Relaxed crystal structures

CaNdIn (P63/mmc), relaxed in r2SCAN:
{"group": "P6_3/mmc", "cell": {"a": 5.513, "c": 6.994}, "sites": [["Ca", "2a", 0, 0, 0], ["Nd", "2c", "1/3", "2/3", 0.25], ["In", "2d", "1/3", "2/3", 0.75]]}

Dy5InAl2 (I4/mcm), relaxed in r2SCAN:
{"group": "I4/mcm", "cell": {"a": 7.848, "c": 14.234}, "sites": [["Dy", "4c", 0, 0, 0], ["Dy", "16l", 0.1681, 0.6681, 0.1462], ["In", "4a", 0, 0, 0.25], ["Al", "8h", 0.379, 0.879, 0]]}

LaYIn6 (P4/mmm), relaxed in r2SCAN:
{"group": "P4/mmm", "cell": {"a": 4.697, "c": 9.362}, "sites": [["La", "1a", 0, 0, 0], ["Y", "1b", 0, 0, 0.5], ["In", "1c", 0.5, 0.5, 0], ["In", "1d", 0.5, 0.5, 0.5], ["In", "4i", 0, 0.5, 0.2574]]}

La4Mg3In (R-3m), relaxed in r2SCAN:
{"group": "R-3m", "cell": {"a": 5.609, "c": 27.525}, "sites": [["La", "6c", 0, 0, 0.1252], ["La", "6c", 0, 0, 0.3753], ["Mg", "3a", 0, 0, 0], ["Mg", "6c", 0, 0, 0.2523], ["In", "3b", 0, 0, 0.5]]}

La4Mg3In (Im-3m), relaxed in r2SCAN:
{"group": "Im-3m", "cell": {"a": 7.939}, "sites": [["La", "8c", 0.25, 0.25, 0.25], ["Mg", "6b", 0, 0.5, 0.5], ["In", "2a", 0, 0, 0]]}

La4Mg3In (Fmm2), no spin, relaxed in r2SCAN:
{"group": "Fmm2", "cell": {"a": 7.93, "b": 11.155, "c": 11.242}, "sites": [["In", "4a", 0, 0, 0.01], ["Mg", "4a", 0, 0, 0.4845], ["Mg", "8c", 0, 0.2626, 0.7237], ["La", "8b", 0.25, 0.25, 0.9768], ["La", "8d", 0.2686, 0, 0.2438]]}
